Relaxed structures from a DFT study of these cases:
- an O vacancy with added H and F near the interface of amorphous Al2O3 on amorphous InGaZnO4
- an O vacancy near the interface of amorphous Al2O3 on amorphous InGaZnO4

They can include metastable forms and reference structures, such as a clean host or a free molecule. Learned potentials proposed many of the starting structures, and made any amorphous part.

A periodic cell (Al52FGa20HIn20O157Zn20), relaxed in r2SCAN:
271
Lattice="11 0 0 0 11 0 0 0 25.6374" pbc="T T T"
O 7.623 9.492 0.138
O 0.279 9.928 0.142
Ga 8.396 3.715 0.295
In 2.46 3.801 0.389
Zn 3.58 0.556 0.693
F 5.843 7.355 0.73
Zn 7.12 0.255 0.799
In 9.435 9.056 1.026
Ga 5.781 4.982 1.148
O 9.01 5.287 1.11
In 3.465 7.699 1.089
O 1.341 7.765 1.112
O 5.752 3.088 1.162
O 3.875 5.405 1.237
In 10.971 6.13 1.189
O 9.102 2.606 1.595
O 3.308 9.834 1.588
O 0.397 0.922 1.687
O 3.062 2.207 1.655
Zn 10.992 2.86 1.685
Zn 1.409 9.797 1.811
O 1.01 4.43 2.117
H 3.68 5.375 2.196
O 5.786 0.213 2.311
O 8.736 10.622 2.343
O 9.629 7.531 2.514
Ga 5.776 2.023 2.619
O 6.385 5.467 2.823
Ga 10.311 0.288 3.047
Zn 8.49 5.815 3.015
O 4.288 7.637 2.998
Ga 2.815 2.02 3.465
Zn 8.853 2.86 3.524
O 0.35 9.725 3.461
In 4.245 9.861 3.513
O 1.046 6.69 3.604
O 7.197 2.001 3.765
O 4.588 2.63 3.914
Ga 10.736 7.962 3.95
Ga 1.294 4.851 3.953
O 2.839 0.325 4.1
In 7.365 10.857 4.128
O 9.452 4.521 4.232
Zn 5.085 4.638 4.15
Zn 2.866 7.088 4.271
In 6.029 7.276 4.334
O 10.099 1.449 4.433
O 1.579 2.995 4.364
O 3.223 5.149 4.395
O 6.008 9.323 4.428
O 7.936 6.777 4.979
Zn 1.558 10.153 5.037
O 2.954 8.806 5.088
O 8.778 10.026 5.435
Ga 5.638 2.339 5.579
O 6.248 4.094 5.581
Zn 0.08 3.001 5.683
O 10.672 8.112 5.745
O 6.481 0.783 5.886
O 0.894 4.967 5.869
In 8.381 4.858 6.017
O 4.982 6.752 6.112
In 9.733 0.575 6.43
In 2.767 4.071 6.39
O 4.04 2.307 6.588
In 8.665 8.192 6.567
O 0.819 10.773 6.732
Zn 0.312 6.561 6.776
O 9.523 2.732 6.851
In 3.854 8.284 6.949
Zn 2.629 0.935 7.14
O 1.396 2.582 7.202
O 4.09 10.392 7.315
Zn 5.667 5.412 7.43
O 9.441 6.282 7.393
O 1.739 7.716 7.63
In 6.325 10.797 7.675
O 7.024 8.787 7.779
O 7.405 4.488 7.854
Ga 0.799 9.328 7.925
O 3.997 4.504 8.015
O 8.416 0.442 8.094
In 8.053 2.574 8.494
O 6.038 1.877 8.592
Ga 4.371 2.719 8.562
O 10.101 9.058 8.644
In 0.266 3.097 8.889
Zn 8.557 5.543 9.044
O 3.275 1.197 9.13
O 4.176 8.335 9.068
Ga 3.84 10.233 9.221
O 5.908 6.137 9.309
O 1.926 9.789 9.384
O 10.909 1.156 9.584
O 9.428 3.805 9.63
Zn 2.263 7.621 9.602
In 6.304 8.166 9.668
O 5.659 10.412 9.822
In 9.325 10.903 9.941
O 1.764 3.917 10.032
Zn 1.603 0.532 10.161
Ga 10.002 7.911 10.164
O 8.332 7.074 10.254
O 4.574 3.415 10.391
Ga 4.712 5.285 10.386
O 0.512 6.939 10.407
Zn 6.083 1.291 10.534
O 8.037 1.5 10.563
O 3.214 6.414 10.794
Ga 2.923 2.992 11.213
O 9.783 9.388 11.324
In 1.285 5.359 11.61
O 2.183 1.407 11.738
In 9.172 2.833 11.686
O 3.389 9.367 11.844
Zn 7.546 6.27 11.971
Ga 4.237 7.524 11.992
O 5.902 8.499 11.978
O 5.455 5.938 12.055
O 5.223 1.236 12.243
O 10.942 3.725 12.158
O 8.133 4.521 12.412
Zn 5.023 10.338 12.366
O 2.875 4.223 12.552
O 10.133 1.137 12.808
Ga 0.957 1.301 13.087
Ga 9.807 8.926 13.11
O 8.316 7.733 13.236
Ga 2.29 9.126 13.325
Zn 4.373 4.903 13.45
O 0.562 8.262 13.436
O 3.264 7.356 13.523
Ga 5.939 2.039 13.694
O 0.661 5.575 13.699
O 7.793 2.191 13.813
Ga 6.704 8.441 13.767
Al 10.998 3.988 13.904
O 1.515 10.762 13.923
O 5.881 3.841 14.041
Al 7.762 4.06 14.072
O 6.273 10.198 14.068
O 0.996 2.614 14.354
O 9.497 9.919 14.607
Al 0.678 6.975 14.67
In 9.311 1.046 14.796
O 9.482 3.874 14.852
O 7.474 5.575 15.059
O 3.123 9.248 15.112
O 5.749 7.615 15.231
Al 3.666 7.523 15.328
O 5.324 1.448 15.382
O 4.141 5.706 15.358
O 10.232 7.227 15.627
Al 1.948 10.447 15.649
Al 6.199 10.932 15.666
O 3.074 3.407 15.848
Al 5.837 5.689 15.839
O 1.997 6.787 15.784
Al 8.671 6.478 16.047
Al 1.399 2.537 16.109
Al 2.495 5.063 16.115
Al 9.841 8.966 16.077
O 7.839 0.292 16.236
O 2.242 1.007 16.309
O 10.533 1.876 16.443
Al 4.602 2.76 16.41
O 0.709 4.27 16.401
O 8.201 8.225 16.376
O 0.481 9.665 16.378
Al 9.845 3.578 16.68
O 5.744 4.099 16.791
O 5.551 9.764 16.805
Al 6.519 8.216 16.931
O 8.076 2.806 17.225
O 8.927 5.142 17.218
O 3.985 7.689 17.296
O 6.635 6.39 17.388
Al 7.281 4.314 17.628
O 2.737 10.178 17.718
Al 7.914 1.155 17.772
Al 4.204 9.332 17.845
O 4.296 1.929 17.926
O 2.612 5.224 17.884
Al 2.638 1.053 18.147
O 1.538 2.535 18.11
Al 0.993 9.579 18.085
Al 2.758 6.895 18.325
O 10.287 3.484 18.532
Al 1.137 4.322 18.481
O 10.183 9.079 18.542
O 1.385 7.949 18.575
O 6.495 0.555 18.654
Al 10.895 1.79 18.703
O 6.749 8.506 18.721
O 9.33 0.812 18.765
O 0.856 0.179 18.866
O 0.111 5.747 18.862
Al 7.208 6.789 19.145
Al 9.46 5.037 19.204
O 7.453 4.731 19.345
O 8.94 6.827 19.346
Al 10.694 7.428 19.261
Al 5.114 1.528 19.463
O 4.569 9.364 19.639
Al 9.499 10.293 19.645
Al 6.397 9.989 19.771
O 3.34 0.898 19.899
O 3.48 6.766 19.939
O 1.873 4.255 20.291
O 5.97 6.406 20.375
O 0.444 1.887 20.496
O 5.951 2.824 20.464
O 8.005 10.175 20.498
Al 0.987 0.172 20.737
Al 4.857 7.781 20.727
Al 6.154 4.64 20.785
O 5.58 0.365 20.88
O 9.756 4.704 20.94
O 2.099 9.735 20.864
Al 3.772 10.489 20.939
Al 2.945 5.476 21.009
O 0.106 7.458 20.992
O 10.452 10.342 21.089
Al 1.327 3.02 21.433
O 6.202 8.791 21.489
O 4.383 4.628 21.673
Al 6.582 1.669 21.797
Al 0.069 5.757 21.784
Al 1.672 8.142 21.755
O 3.64 8.176 22.027
O 1.835 6.267 22.135
Al 7.611 9.623 22.118
O 8.242 2.343 22.218
O 7.168 4.849 22.334
Al 8.856 4.177 22.369
O 2.708 2.454 22.483
O 1.027 0.414 22.557
O 0.466 3.979 22.61
O 3.885 10.915 22.754
Al 4.145 3.382 22.911
Al 10.618 10.216 22.871
O 7.017 0.112 23.012
O 9.059 9.055 22.984
O 5.604 2.393 23.126
O 9.814 5.903 23.097
Al 2.493 0.852 23.299
O 0.761 8.81 23.252
Al 9.311 7.439 23.739
Al 4.147 7.89 23.65
Al 5.369 10.818 23.735
Al 8.659 1.676 23.827
Al 6.595 5.726 23.764
O 5.061 6.456 23.887
O 9.99 0.539 24.145
O 9.302 3.525 24.167
O 7.613 7.128 24.204
Al 0.071 3.988 24.287
O 5.352 9.115 24.255
O 4.074 3.492 24.689
O 2.824 8.065 24.765
O 2.169 0.613 24.972
Al 5.697 2.535 25.009
Al 1.013 8.389 24.992
Al 6.62 8.266 25.106
O 5.187 0.777 25.21
O 7.505 1.939 25.176
O 6.731 4.605 25.175
O 1.005 5.175 25.178
O 10.271 7.64 25.211
O 0.567 2.617 25.318
Al 0.432 0.764 25.446

A periodic cell (Al52FGa20HIn20O157Zn20, charge +2), relaxed in r2SCAN:
271
Lattice="11 0 0 0 11 0 0 0 25.6374" pbc="T T T"
O 7.599 9.486 0.218
O 0.261 9.934 0.212
Ga 8.381 3.696 0.3
In 2.455 3.789 0.392
Zn 6.884 0.225 0.629
Zn 3.614 0.526 0.692
F 5.838 7.356 0.75
O 9.001 5.271 1.125
In 10.959 6.125 1.145
O 1.351 7.743 1.124
In 3.474 7.672 1.098
In 9.421 9.075 1.096
O 5.797 3.112 1.188
Ga 5.792 5.004 1.169
O 3.881 5.403 1.278
O 3.088 2.205 1.633
O 9.077 2.594 1.616
O 3.322 9.789 1.585
O 0.425 0.935 1.741
Zn 10.965 2.857 1.698
Zn 1.439 9.772 1.821
O 5.61 0.249 2.141
O 0.974 4.433 2.135
H 3.685 5.357 2.236
O 9.697 7.488 2.536
Ga 5.811 1.989 2.606
O 8.861 10.495 2.587
O 6.4 5.494 2.852
Zn 8.53 5.781 3.014
O 4.365 7.646 3.006
Ga 10.427 0.276 3.151
Ga 2.883 1.987 3.434
Zn 8.842 2.782 3.542
O 0.465 9.694 3.515
In 4.372 9.873 3.452
O 1.16 6.679 3.648
O 7.19 1.877 3.798
O 4.642 2.616 3.91
Ga 1.337 4.827 3.947
Ga 10.829 7.925 3.947
O 2.945 0.298 4.085
Zn 5.126 4.619 4.17
O 1.657 2.956 4.346
O 9.374 4.463 4.258
Zn 2.967 7.077 4.308
In 6.11 7.319 4.307
O 6.184 9.37 4.311
O 3.268 5.122 4.386
In 7.63 10.853 4.379
O 10.087 1.44 4.5
O 7.986 6.817 4.997
Zn 1.702 10.105 5.027
O 3.123 8.794 5.114
Ga 5.711 2.272 5.56
Zn 0.089 2.798 5.631
O 6.295 4.046 5.573
O 10.733 8.022 5.737
O 0.877 4.847 5.835
O 8.938 10.089 5.798
O 6.617 0.786 6.028
In 8.353 4.91 6.005
O 5.076 6.71 6.063
In 2.768 3.931 6.296
O 4.097 2.215 6.542
Zn 0.364 6.459 6.731
In 8.787 8.175 6.702
O 0.992 10.648 6.746
In 9.94 0.435 7.025
In 3.989 8.227 6.972
Zn 2.736 0.821 7.115
O 1.451 2.458 7.144
O 9.681 2.575 7.079
Zn 5.665 5.338 7.427
O 9.488 6.2 7.384
O 4.2 10.314 7.371
O 1.866 7.563 7.575
O 7.445 4.453 7.838
O 7.011 8.71 7.78
In 6.395 10.763 7.8
O 3.974 4.441 7.914
Ga 0.914 9.152 7.864
O 10.184 8.873 8.447
O 8.382 0.361 8.464
Ga 4.346 2.679 8.515
O 6.018 1.874 8.613
In 8.03 2.557 8.564
In 0.238 3.053 8.771
O 3.295 1.13 9.089
Zn 8.585 5.518 9.051
O 4.225 8.249 9.092
O 10.886 0.981 9.226
O 5.903 6.052 9.301
Ga 3.868 10.139 9.28
O 1.96 9.682 9.354
Zn 2.272 7.5 9.576
O 9.468 3.82 9.659
In 6.331 8.093 9.678
O 5.665 10.383 9.9
Zn 1.582 0.492 9.977
O 1.658 3.896 10
Ga 10.004 7.936 10.076
O 8.329 7.079 10.212
In 9.34 0.213 10.446
O 4.497 3.386 10.352
Ga 4.706 5.245 10.411
O 0.479 6.908 10.362
Zn 5.976 1.369 10.551
O 7.901 1.758 10.664
O 3.191 6.345 10.802
Ga 2.841 2.986 11.169
O 9.75 9.359 11.267
O 2.086 1.377 11.576
In 1.194 5.322 11.617
In 9.14 3.043 11.725
O 3.422 9.343 11.776
Zn 7.515 6.377 11.996
Ga 4.227 7.487 11.981
O 5.927 8.431 11.98
O 5.42 5.898 12.062
O 5.168 1.221 12.262
O 10.976 3.643 12.303
Zn 5.056 10.309 12.319
O 10.072 1.005 12.377
O 8.12 4.662 12.468
O 2.806 4.163 12.56
Ga 0.853 1.256 12.907
Ga 9.808 8.952 13.081
O 8.314 7.791 13.251
Ga 2.292 9.13 13.258
O 0.543 8.289 13.387
Zn 4.329 4.839 13.451
O 3.23 7.376 13.494
O 0.55 5.62 13.634
Ga 5.96 2.01 13.679
O 7.831 2.199 13.738
Ga 6.693 8.46 13.804
O 1.492 10.764 13.802
O 5.878 3.812 14.017
Al 0.031 4.001 14.102
Al 7.719 4.102 14.091
O 6.267 10.218 14.06
O 0.69 2.331 14.36
O 9.515 10.022 14.549
Al 0.635 7.006 14.626
In 9.328 1.132 14.807
O 9.389 3.833 14.88
O 7.432 5.619 15.064
O 3.08 9.271 15.072
O 5.711 7.639 15.236
O 4.104 5.715 15.32
Al 3.613 7.542 15.307
O 5.335 1.47 15.376
Al 1.891 10.478 15.545
O 10.194 7.289 15.591
O 1.955 6.793 15.732
Al 6.191 10.95 15.671
O 3.036 3.393 15.755
Al 5.793 5.747 15.843
O 0.663 4.259 15.981
Al 2.436 5.056 16.044
Al 8.64 6.532 16.036
Al 9.811 9.032 16.033
Al 1.36 2.512 16.065
O 7.835 0.345 16.227
O 2.209 0.998 16.281
O 8.165 8.292 16.331
O 0.454 9.713 16.34
Al 4.579 2.789 16.374
O 10.484 1.899 16.554
Al 9.762 3.601 16.695
O 5.706 4.146 16.776
O 5.525 9.784 16.801
Al 6.502 8.253 16.94
O 8.918 5.198 17.209
O 8.038 2.865 17.261
O 3.936 7.697 17.273
O 6.625 6.427 17.39
Al 7.239 4.388 17.63
O 2.726 10.207 17.741
Al 7.883 1.199 17.777
O 2.491 5.222 17.82
Al 4.173 9.34 17.838
O 4.265 1.972 17.898
O 1.524 2.606 18.035
Al 2.617 1.077 18.119
Al 0.981 9.621 18.05
Al 2.705 6.894 18.299
O 10.317 3.563 18.503
O 1.357 7.981 18.543
O 10.174 9.133 18.534
O 6.459 0.59 18.642
Al 10.861 1.818 18.621
Al 1.161 4.32 18.661
O 6.729 8.541 18.723
O 0.838 0.23 18.828
O 9.289 0.865 18.783
O 0.137 5.776 18.949
Al 9.452 5.092 19.207
Al 7.201 6.832 19.158
O 7.443 4.796 19.347
O 8.941 6.877 19.324
Al 10.69 7.484 19.267
Al 5.087 1.58 19.445
O 4.548 9.392 19.64
Al 9.477 10.336 19.639
Al 6.371 10.033 19.766
O 3.318 0.953 19.881
O 3.457 6.765 19.908
O 1.927 4.239 20.34
O 0.447 1.944 20.441
O 5.934 2.879 20.448
O 5.958 6.454 20.39
O 7.982 10.19 20.487
Al 0.962 0.224 20.707
Al 4.829 7.817 20.721
Al 6.148 4.69 20.798
O 5.563 0.419 20.877
O 9.729 4.75 20.943
O 2.076 9.779 20.863
Al 3.742 10.541 20.909
Al 2.945 5.52 21.045
O 0.075 7.529 21.007
O 10.431 10.397 21.083
Al 1.315 3.01 21.471
O 6.162 8.841 21.515
O 4.383 4.685 21.713
Al 6.575 1.728 21.773
Al 0.03 5.811 21.78
Al 1.647 8.186 21.762
O 3.606 8.161 22.029
O 1.789 6.292 22.13
Al 7.605 9.646 22.109
O 8.241 2.375 22.217
O 7.166 4.881 22.348
Al 8.856 4.199 22.381
O 1.002 0.487 22.536
O 2.701 2.482 22.529
O 0.417 3.976 22.61
O 3.855 10.926 22.729
Al 4.138 3.418 22.924
Al 10.607 10.26 22.862
O 7.032 0.149 23.008
O 9.05 9.086 22.989
O 5.605 2.44 23.116
O 9.807 5.938 23.114
Al 2.474 0.861 23.309
O 0.758 8.868 23.277
Al 4.141 7.932 23.655
Al 5.358 10.843 23.662
Al 8.637 1.666 23.816
Al 6.597 5.758 23.776
Al 9.308 7.476 23.753
O 5.079 6.52 23.939
O 9.985 0.547 24.168
O 9.291 3.535 24.192
O 7.62 7.154 24.23
Al 0.063 3.97 24.293
O 5.349 9.163 24.268
O 4.083 3.532 24.708
O 2.821 8.084 24.783
O 2.161 0.585 24.985
Al 5.699 2.589 24.997
Al 1.009 8.418 25.01
O 5.174 0.812 25.141
Al 6.601 8.275 25.112
O 7.486 1.956 25.168
O 6.721 4.63 25.191
O 1.011 5.156 25.18
O 10.259 7.67 25.241
O 0.567 2.611 25.346
Al 0.43 0.76 25.481

A periodic cell (Al52FGa20HIn20O157Zn20, charge +2), relaxed in r2SCAN:
271
Lattice="11 0 0 0 11 0 0 0 25.6374" pbc="T T T"
Ga 8.36 3.652 0.093
O 7.619 9.362 0.114
O 0.332 10.012 0.212
In 2.562 3.935 0.385
H 8.683 6.113 0.387
Zn 3.523 0.567 0.71
F 5.903 7.465 0.773
Zn 6.561 10.719 0.821
O 9.033 5.416 0.966
O 3.92 5.462 1.11
In 3.578 7.567 1.098
In 9.458 9.159 1.051
O 5.819 3.088 1.171
Ga 5.686 4.999 1.167
O 1.469 7.844 1.154
In 0.141 6.232 1.269
Zn 10.97 2.972 1.516
O 3.063 2.26 1.607
O 9.059 2.843 1.559
O 3.399 9.81 1.58
O 0.343 1.055 1.66
Zn 1.51 9.796 1.823
O 0.936 4.48 2.182
O 5.649 0.241 2.362
O 9.691 7.525 2.521
O 8.822 10.538 2.543
Ga 5.873 2.029 2.617
O 6.42 5.516 2.821
Ga 10.396 0.354 3.072
Zn 8.471 5.912 3.057
O 4.379 7.688 3.062
Ga 2.888 2.043 3.414
Zn 8.878 2.866 3.487
O 0.429 9.76 3.465
In 4.322 9.881 3.523
O 1.106 6.712 3.616
O 7.241 1.959 3.807
O 4.652 2.661 3.881
Ga 10.803 7.994 3.945
Ga 1.335 4.849 3.976
O 2.898 0.347 4.069
Zn 5.039 4.689 4.07
O 9.336 4.566 4.208
Zn 2.926 7.105 4.263
In 6.075 7.354 4.338
O 10.089 1.505 4.439
O 1.684 2.991 4.37
O 6.138 9.411 4.433
In 7.578 10.909 4.361
O 3.221 5.179 4.534
O 7.969 6.881 4.983
Zn 1.637 10.174 5.002
O 3.029 8.824 5.11
O 6.22 4.154 5.536
Ga 5.692 2.364 5.554
Zn 0.102 2.792 5.617
O 10.717 8.071 5.734
O 0.811 4.853 5.848
O 8.911 10.129 5.759
O 6.609 0.88 6.029
In 8.309 4.947 5.967
O 5.075 6.767 6.106
In 2.746 3.985 6.337
O 4.087 2.266 6.549
Zn 0.312 6.478 6.715
In 8.754 8.219 6.681
O 0.962 10.676 6.743
In 9.913 0.447 7.007
In 3.929 8.249 6.953
Zn 2.728 0.851 7.095
O 1.448 2.476 7.148
O 9.679 2.574 7.066
Zn 5.639 5.346 7.394
O 9.431 6.236 7.361
O 4.176 10.335 7.352
O 1.828 7.569 7.567
O 7.425 4.434 7.797
O 7.002 8.752 7.779
Ga 0.887 9.165 7.842
In 6.362 10.79 7.766
O 3.958 4.465 7.976
O 8.357 0.366 8.445
O 10.159 8.886 8.433
In 8.012 2.553 8.539
Ga 4.327 2.683 8.522
O 5.997 1.878 8.62
In 0.212 3.056 8.755
Zn 8.535 5.52 9.018
O 3.274 1.132 9.082
O 4.198 8.257 9.076
O 10.859 0.99 9.226
O 5.905 6.051 9.282
O 1.937 9.687 9.337
Ga 3.846 10.149 9.264
O 9.444 3.832 9.641
Zn 2.246 7.509 9.565
In 6.307 8.099 9.648
O 5.636 10.384 9.899
Zn 1.558 0.499 9.957
O 1.644 3.872 9.995
Ga 9.979 7.92 10.043
O 8.304 7.072 10.196
O 0.454 6.893 10.337
In 9.311 0.199 10.422
O 4.481 3.37 10.37
Ga 4.676 5.234 10.353
Zn 5.957 1.377 10.55
O 7.884 1.754 10.648
O 3.166 6.33 10.776
Ga 2.822 2.967 11.178
O 9.724 9.342 11.236
O 2.081 1.347 11.576
In 1.17 5.298 11.584
In 9.132 3.033 11.694
O 3.407 9.314 11.764
O 5.398 5.872 12.027
Zn 7.491 6.35 11.963
Ga 4.212 7.462 11.955
O 5.912 8.409 11.967
O 5.147 1.196 12.259
O 10.985 3.57 12.284
Zn 5.056 10.283 12.27
O 10.046 0.971 12.363
O 8.113 4.643 12.46
O 2.77 4.143 12.573
Ga 0.828 1.216 12.884
Ga 9.791 8.932 13.039
O 8.301 7.765 13.238
Ga 2.285 9.108 13.243
O 0.534 8.266 13.342
Zn 4.32 4.823 13.418
O 3.229 7.345 13.479
O 0.482 5.586 13.579
Ga 5.936 1.982 13.675
O 7.803 2.17 13.725
Ga 6.675 8.43 13.785
O 1.473 10.73 13.799
O 5.855 3.788 14.013
Al 0.019 3.953 14.076
Al 7.703 4.063 14.072
O 6.258 10.186 14.057
O 0.631 2.255 14.369
O 9.512 10.013 14.506
Al 0.626 6.971 14.561
In 9.334 1.138 14.781
O 9.377 3.773 14.86
O 7.423 5.576 15.054
O 3.05 9.228 15.073
O 5.713 7.597 15.235
O 4.088 5.675 15.326
Al 3.591 7.498 15.292
O 5.331 1.437 15.379
O 10.19 7.266 15.524
Al 1.854 10.431 15.541
O 1.93 6.746 15.679
Al 6.2 10.919 15.664
O 3.021 3.354 15.771
Al 5.782 5.702 15.831
O 0.647 4.222 15.925
Al 2.398 5.019 16.03
Al 8.653 6.498 15.985
Al 9.8 9 15.954
Al 1.348 2.47 16.066
O 7.846 0.329 16.217
O 2.185 0.944 16.287
O 8.176 8.255 16.316
Al 4.574 2.755 16.374
O 0.416 9.671 16.359
O 10.495 1.896 16.596
Al 9.786 3.608 16.683
O 5.712 4.106 16.782
O 5.537 9.745 16.803
Al 6.514 8.21 16.925
O 8.953 5.193 17.168
O 8.067 2.855 17.26
O 3.915 7.658 17.252
O 6.634 6.377 17.392
Al 7.272 4.383 17.602
Al 7.894 1.186 17.765
O 2.371 5.219 17.809
Al 4.169 9.3 17.817
O 2.699 10.133 17.755
O 4.25 1.913 17.885
O 1.534 2.575 18.033
Al 2.598 1.016 18.117
Al 0.951 9.558 18.073
Al 2.719 6.855 18.307
O 10.359 3.605 18.52
O 1.309 7.871 18.531
O 6.474 0.561 18.642
Al 10.869 1.807 18.592
O 10.196 9.103 18.632
O 6.777 8.492 18.71
O 0.836 0.205 18.82
O 9.292 0.873 18.793
Al 1.218 4.245 18.783
Al 7.246 6.786 19.139
O 7.479 4.731 19.341
O 8.998 6.789 19.308
Al 5.066 1.51 19.42
Al 9.453 5.004 19.366
Al 10.698 7.464 19.376
O 0.235 5.657 19.512
O 4.578 9.339 19.615
Al 9.497 10.351 19.658
Al 6.398 9.977 19.753
O 3.335 0.868 19.877
O 3.572 6.691 19.855
O 2.193 4.082 20.309
O 0.489 1.962 20.419
O 5.913 2.828 20.431
O 6.034 6.404 20.398
O 7.999 10.178 20.487
Al 0.978 0.226 20.697
Al 4.888 7.768 20.693
Al 6.164 4.644 20.79
O 2.058 9.741 20.843
O 5.581 0.335 20.878
Al 3.741 10.442 20.922
Al 3.044 5.464 21.015
O 9.569 4.714 21.119
O 0.018 7.63 21.097
O 10.428 10.458 21.102
Al 1.428 2.966 21.466
O 6.232 8.771 21.472
Al 6.558 1.65 21.677
Al 0.104 5.779 21.658
O 4.469 4.661 21.775
Al 1.644 8.174 21.774
O 1.87 6.329 21.967
O 3.675 8.187 21.986
Al 7.666 9.55 22.089
O 8.216 2.19 22.19
Al 8.727 3.908 22.389
O 7.11 4.724 22.38
O 1.033 0.487 22.52
O 2.787 2.406 22.492
O 0.607 4.05 22.516
O 3.857 10.86 22.743
Al 4.216 3.309 22.9
Al 10.656 10.253 22.859
O 7.14 0.05 23.046
O 9.119 9.051 22.972
O 5.552 2.118 23.092
Al 2.5 0.837 23.298
O 10.332 6.048 23.265
O 0.812 8.887 23.307
Al 4.213 8.084 23.629
Al 8.418 1.241 23.73
Al 5.388 10.966 23.655
Al 6.71 5.724 23.777
Al 9.54 7.49 23.756
O 5.376 6.806 23.962
O 9.966 0.489 24.136
O 9.303 3.826 24.092
Al 0.066 4.346 24.154
O 7.856 7.035 24.232
O 5.439 9.274 24.22
O 4.192 3.474 24.657
O 2.909 8.123 24.773
Al 6.598 8.126 24.934
O 2.157 0.666 24.969
O 7.506 2.05 25.003
Al 1.108 8.482 25.045
Al 5.721 2.501 25.055
O 0.522 2.764 25.213
O 6.752 4.696 25.234
O 1.122 5.289 25.242
O 5.22 0.745 25.266
O 10.344 7.734 25.327
Al 0.418 0.886 25.424
